Relaxed structures from a DFT study of a regular Hf-O bond near the interface of amorphous HfO2 on amorphous SiO2

They can include metastable forms and reference structures, such as a clean host or a free molecule. Learned potentials proposed many of the starting structures, and made any amorphous part.

A reaction's end (H3Hf40NO150Si35), relaxed in HSE06:
229
Lattice="11 0 0 0 11 0 0 0 24.3671" pbc="T T T"
O 6.997 3.673 0.076
Si 7.966 2.367 0.19
Hf 8.032 7.346 0.162
Hf 3.32 10.766 0.205
O 1.198 3.245 0.561
O 0.791 8.743 0.579
O 7.004 1.251 0.929
Hf 4.327 7.605 0.885
O 9.286 2.795 1.072
Hf 10.588 4.604 1.139
O 6.24 8.023 1.227
O 1.653 0.258 1.267
O 9.009 8.689 1.432
Hf 10.824 10.417 1.403
O 8.728 5.795 1.466
Hf 7.25 10.074 1.491
O 3.474 9.29 1.844
O 3.975 0.902 1.865
O 8.992 0.131 1.984
Hf 2.216 2.087 2.076
O 0.661 5.834 2.284
O 4.15 3.381 2.523
O 3.439 6.708 2.455
Hf 5.638 1.954 2.69
O 0.141 1.324 2.892
O 5.823 10.802 2.921
O 7.37 2.997 2.963
O 0.196 9.121 3.007
Hf 9.236 1.861 3.111
O 9.816 4.102 3.217
Hf 7.909 4.944 3.182
Hf 1.614 7.604 3.215
O 7.542 9.17 3.335
O 1.475 3.406 3.415
Hf 9.33 8.304 3.448
Hf 3.71 10.447 3.482
O 5.997 5.516 3.576
Hf 4.034 5.102 3.655
O 2.528 0.994 3.924
Hf 0.404 4.949 4.322
O 8.332 6.668 4.3
O 8.2 0.591 4.394
O 10.909 7.073 4.393
O 2.769 8.738 4.422
O 5.372 1.677 4.629
O 2.206 5.96 4.575
Hf 6.651 10.149 4.853
Hf 1.123 1.94 5.032
O 10.014 2.314 5.166
O 4.657 10.183 5.205
O 3.908 3.882 5.296
O 7.639 4.421 5.393
O 6.147 8.204 5.429
O 9.307 9.067 5.365
O 4.522 6.284 5.535
Hf 6.594 6.264 5.629
O 0.291 0.164 5.816
O 1.308 3.852 5.818
O 10.194 5.261 6.002
Hf 9.207 0.319 6.13
Hf 4.127 8.369 6.101
Hf 9.865 7.266 6.235
Hf 4.465 2.208 6.335
Hf 9.061 3.614 6.529
O 2.444 1.641 6.639
Hf 2.803 5.14 6.562
O 7.302 10.645 6.702
O 8.061 6.747 7.042
O 0.507 8.031 7.074
O 8.388 1.836 7.165
O 3.243 6.992 7.442
O 2.745 9.678 7.363
Hf 0.789 10.06 7.389
O 4.864 0.561 7.509
O 5.941 2.88 7.579
O 3.472 3.695 7.936
O 5.089 8.765 7.851
O 9.797 10.378 7.884
O 1.3 5.521 7.964
O 0.066 3.024 8.055
O 5.875 5.76 8.132
Hf 6.749 0.977 8.224
O 8.892 4.268 8.426
Hf 1.882 2.272 8.507
Hf 1.737 7.411 8.738
O 0.928 0.48 8.871
Hf 4.011 10.344 8.925
Hf 7.82 6.003 8.969
O 9.832 6.547 9.138
Hf 5.221 3.989 9.248
Hf 10.869 4.677 9.184
Hf 4.958 7.401 9.292
O 3.365 1.284 9.507
O 0.465 8.893 9.467
O 8.287 0.962 9.606
O 6.027 10.429 9.579
O 3.225 8.487 9.661
O 6.967 7.615 9.78
O 3.87 5.815 9.929
Hf 10.108 10.906 9.852
O 5.983 2.175 10.055
O 7.018 4.517 10.147
O 1.439 3.609 10.299
O 1.118 6.281 10.416
Hf 8.246 2.795 10.593
O 9.091 9.285 10.633
Hf 10.406 7.662 10.782
O 9.884 4.07 10.942
Hf 7.077 9.387 10.942
O 10.157 1.594 10.955
O 4.05 3.664 11.006
O 5.154 8.372 11.282
O 3.86 10.611 11.28
Hf 4.285 1.692 11.352
Hf 2.696 5.137 11.381
H 1.381 10.904 11.467
N 0.488 10.471 11.688
O 8.91 6.694 11.761
Hf 0.297 2.875 11.912
H 0.737 9.535 12.001
Si 4.199 9.327 12.193
O 7.327 10.896 12.165
O 2.374 1.948 12.274
O 7.841 2.457 12.439
O 0.381 7.71 12.505
H 0.116 10.957 12.501
O 5.436 1.566 12.935
O 7.249 8.238 12.931
Si 7.002 1.203 13.049
O 3.503 5.942 12.999
O 2.915 8.721 12.981
O 0.99 4.416 13.121
Si 8.371 7.061 13.209
O 5.189 9.748 13.438
O 0.326 1.808 13.646
Si 1.892 1.488 13.783
O 7.7 5.854 14.039
O 2.185 10.943 14.014
Si 0.052 7.619 14.071
Si 6.183 8.686 14.124
O 9.447 7.791 14.181
Si 2.324 9.394 14.347
O 9.659 4.238 14.393
Si 4.342 6.071 14.365
O 5.393 7.322 14.404
O 7.479 0.925 14.571
O 5.067 4.637 14.592
Si 0.239 4.67 14.567
O 0.442 6.249 14.811
O 0.881 8.816 14.761
O 2.74 2.288 14.88
Si 8.354 4.86 15.145
O 7.082 9.387 15.268
O 3.316 9.216 15.597
O 7.211 3.868 15.746
Si 7.676 10.854 15.736
O 3.515 6.328 15.752
O 0.686 3.931 15.927
Si 5.593 3.929 15.953
O 4.948 2.464 16.216
Si 3.399 2.026 16.335
O 9.216 10.898 16.266
O 8.942 5.701 16.391
O 3.149 0.513 16.801
O 0.315 1.435 16.85
O 6.814 0.267 17.029
Si 3.349 9.948 17.034
Si 0.918 2.93 17.171
O 5.035 4.802 17.218
Si 4.263 6.239 17.195
O 2.522 2.891 17.388
O 5.48 7.282 17.413
Si 10.025 0.647 17.462
O 4.771 9.78 17.699
Si 8.951 5.768 17.994
O 2.341 9.183 18.035
Si 6.16 10.366 18.174
O 9.166 1.787 18.251
O 3.182 6.614 18.337
O 10.28 6.519 18.495
O 7.721 6.582 18.547
O 0.216 3.398 18.555
O 8.775 4.307 18.633
O 7.029 9.057 18.555
O 10.41 10.575 18.613
Si 6.48 7.538 18.655
Si 9.704 3.085 19.066
Si 2.608 7.957 19.073
O 5.956 0.272 19.472
O 1.237 7.591 19.766
Si 10.697 7.219 19.886
O 5.826 7.181 20.085
Si 9.892 10.193 20.105
O 9.882 8.584 20.209
O 3.604 8.454 20.262
O 8.41 10.759 20.391
Si 7.004 0.493 20.663
O 9.621 2.898 20.68
O 7.175 2.078 20.808
O 10.483 6.165 21.101
Si 4.667 7.584 21.126
O 10.87 10.882 21.199
Si 8.312 2.857 21.639
O 3.886 6.287 21.692
O 7.759 4.322 22.01
O 6.328 10.914 21.994
O 5.381 8.465 22.302
Si 0.407 0.332 22.648
O 0.973 1.867 22.588
O 0.997 7.527 22.639
O 5.167 4.238 22.663
Si 10.649 6.576 22.663
O 2.567 4.11 22.77
Si 3.839 5.149 22.863
O 8.511 2.052 23.046
Si 6.137 9.71 23.017
O 1.709 10.288 22.956
O 9.389 7.421 23.141
Si 6.65 4.627 23.162
Si 1.96 2.793 23.502
O 6.745 6.147 23.604
Si 1.568 8.694 23.56
O 10.779 5.332 23.697
O 3.165 8.627 23.845
O 7.505 9.328 23.79
O 10.443 0.046 23.878
O 3.096 1.787 24.069
O 3.892 5.93 24.264
O 5.272 10.273 24.28

A reaction's end (H3Hf40NO150Si35), relaxed in HSE06:
229
Lattice="11 0 0 0 11 0 0 0 24.3671" pbc="T T T"
O 6.996 3.651 0.092
Si 7.964 2.341 0.197
Hf 8.062 7.328 0.153
Hf 3.354 10.742 0.198
O 1.226 3.231 0.532
O 0.817 8.734 0.562
O 7.009 1.22 0.942
Hf 4.365 7.584 0.885
O 9.294 2.771 1.058
Hf 10.606 4.577 1.1
O 1.691 0.24 1.256
O 6.279 8.01 1.251
O 8.754 5.742 1.399
O 9.022 8.657 1.437
Hf 10.86 10.418 1.383
Hf 7.269 10.041 1.498
O 4.004 0.874 1.845
O 3.485 9.255 1.833
O 9.025 0.112 1.968
Hf 2.259 2.081 2.036
O 0.666 5.815 2.244
O 3.461 6.679 2.441
O 4.178 3.335 2.527
Hf 5.656 1.907 2.702
O 0.168 1.347 2.842
O 7.381 2.968 2.936
O 5.806 10.757 2.91
O 0.232 9.121 2.985
Hf 9.257 1.843 3.091
Hf 7.916 4.909 3.111
O 9.826 4.082 3.182
Hf 1.638 7.579 3.173
O 1.514 3.411 3.382
Hf 9.375 8.342 3.449
O 7.608 9.236 3.369
O 6.001 5.523 3.467
Hf 3.688 10.412 3.482
Hf 4.041 5.06 3.652
O 2.554 0.996 3.878
O 8.35 6.681 4.21
Hf 0.397 4.942 4.278
O 8.211 0.587 4.383
O 10.921 7.051 4.361
O 2.726 8.742 4.398
O 2.221 5.922 4.528
O 5.45 1.607 4.665
Hf 6.608 10.216 4.841
Hf 1.13 1.948 4.959
O 10.009 2.314 5.146
O 4.601 10.232 5.247
O 3.941 3.831 5.308
O 7.609 4.44 5.296
O 6.123 8.255 5.27
Hf 6.591 6.337 5.44
O 9.42 9.053 5.411
O 4.561 6.247 5.51
O 0.267 0.138 5.568
O 1.28 3.852 5.798
O 10.164 5.213 5.947
Hf 9.202 0.345 6.126
Hf 4.139 8.368 6.146
Hf 9.811 7.181 6.199
Hf 4.456 2.112 6.353
O 2.451 1.69 6.541
Hf 8.977 3.602 6.476
Hf 2.771 5.115 6.515
O 7.288 10.623 6.713
O 7.954 6.701 6.979
Hf 0.761 9.855 6.967
O 8.289 1.833 7.062
O 0.441 7.849 7.073
O 2.706 9.61 7.236
O 3.042 6.991 7.259
O 5.914 2.838 7.608
O 4.686 0.584 7.844
O 5.184 8.527 7.785
O 9.986 10.427 7.838
O 3.444 3.688 7.92
O 1.287 5.369 8.024
O 10.946 2.946 8.062
Hf 6.74 0.931 8.257
O 1.263 0.326 8.425
Hf 1.822 2.399 8.417
O 8.786 4.274 8.353
O 5.674 5.764 8.355
Hf 1.81 7.241 8.827
Hf 7.702 5.971 8.906
Hf 3.159 10.58 9.067
Hf 5.132 3.949 9.216
Hf 10.754 4.624 9.198
O 9.684 6.462 9.237
Hf 4.959 7.53 9.415
O 8.256 1.248 9.545
O 0.459 8.667 9.452
O 3.214 8.611 9.617
O 3.106 1.562 9.726
O 6.379 10.292 9.664
O 7.031 7.598 9.84
Hf 10.63 10.663 9.81
O 3.458 6.128 9.924
O 5.853 2.166 10.137
O 6.917 4.523 10.162
O 1.348 3.622 10.303
H 5.739 10.731 10.253
O 0.923 6.165 10.463
Hf 8.015 2.85 10.612
O 9.323 9.354 10.756
N 1.551 10.448 10.794
O 10.583 1.267 10.896
O 9.775 3.883 10.91
Hf 10.411 7.556 10.854
O 4.03 3.859 11.018
Hf 7.359 9.194 11.139
O 4.212 10.76 11.225
H 1.701 9.579 11.283
O 5.243 8.425 11.377
H 1.731 0.18 11.462
Hf 4.22 1.87 11.479
Hf 2.538 5.175 11.456
Hf 0.217 2.783 11.885
O 8.838 6.818 11.912
Si 4.351 9.477 12.223
O 7.256 10.853 12.17
O 2.337 1.999 12.381
O 7.904 2.36 12.485
O 0.433 7.689 12.54
O 2.987 8.93 12.916
O 5.45 1.647 12.999
O 1.001 4.445 13.031
O 3.442 6.013 13.033
Si 6.991 1.161 13.081
O 7.283 8.303 13.145
Si 8.408 7.128 13.413
O 5.237 9.843 13.553
O 0.253 1.98 13.746
Si 1.784 1.545 13.866
O 1.933 10.975 14.029
Si 0.132 7.596 14.108
O 7.724 5.931 14.23
O 9.642 4.229 14.286
O 9.538 7.85 14.307
Si 6.144 8.734 14.28
Si 2.338 9.47 14.317
Si 4.29 6.105 14.388
Si 0.236 4.62 14.491
O 5.338 7.365 14.459
O 7.443 0.856 14.604
O 5.042 4.675 14.597
O 0.446 6.186 14.793
O 1.027 8.708 14.828
O 2.725 2.265 14.941
Si 8.396 4.791 15.175
O 3.389 9.386 15.534
O 7.039 9.384 15.457
O 7.195 3.841 15.732
O 3.453 6.336 15.773
Si 7.684 10.865 15.824
O 0.669 3.901 15.867
Si 5.58 3.953 15.951
O 4.919 2.501 16.258
O 9.24 10.932 16.29
Si 3.37 2.062 16.405
O 9.123 5.444 16.451
O 3.086 0.571 16.919
O 0.322 1.473 16.904
Si 3.368 10.001 17.024
O 6.897 0.336 17.146
Si 0.892 2.989 17.172
O 5.06 4.856 17.212
Si 4.192 6.236 17.216
O 2.495 2.978 17.419
Si 10.023 0.693 17.495
O 5.309 7.376 17.475
O 4.802 9.891 17.66
Si 8.941 5.748 18.013
O 2.401 9.126 17.972
O 7.633 6.6 18.224
Si 6.172 10.409 18.23
O 9.163 1.85 18.267
O 3.083 6.518 18.361
O 0.164 3.507 18.527
O 10.213 6.585 18.519
Si 6.439 7.546 18.616
O 6.991 9.066 18.607
O 10.388 10.609 18.64
O 8.721 4.38 18.83
Si 2.608 7.925 19.048
Si 9.69 3.135 19.11
O 5.929 0.279 19.547
O 1.214 7.683 19.756
Si 10.685 7.265 19.895
O 5.906 7.105 20.079
Si 9.879 10.216 20.128
O 3.665 8.397 20.196
O 9.848 8.609 20.245
O 8.404 10.794 20.424
Si 7 0.527 20.71
O 9.659 2.874 20.719
O 7.182 2.113 20.823
O 10.509 6.178 21.086
Si 4.725 7.551 21.09
O 10.89 10.882 21.201
Si 8.339 2.856 21.663
O 3.931 6.277 21.683
O 7.814 4.327 22.055
O 6.349 10.957 22.058
O 5.426 8.477 22.242
Si 0.448 0.325 22.638
O 1.023 1.853 22.563
O 1.037 7.506 22.63
O 2.606 4.097 22.748
O 5.201 4.224 22.651
Si 10.687 6.559 22.652
Si 3.875 5.138 22.851
O 1.744 10.271 22.943
Si 6.168 9.697 23.013
O 8.507 2.022 23.056
O 9.431 7.399 23.147
Si 6.672 4.617 23.179
Si 1.999 2.783 23.48
Si 1.604 8.676 23.549
O 6.744 6.141 23.618
O 10.82 5.297 23.658
O 3.201 8.604 23.834
O 7.535 9.303 23.782
O 10.481 0.052 23.868
O 3.128 1.779 24.07
O 3.919 5.913 24.255
O 5.299 10.213 24.295
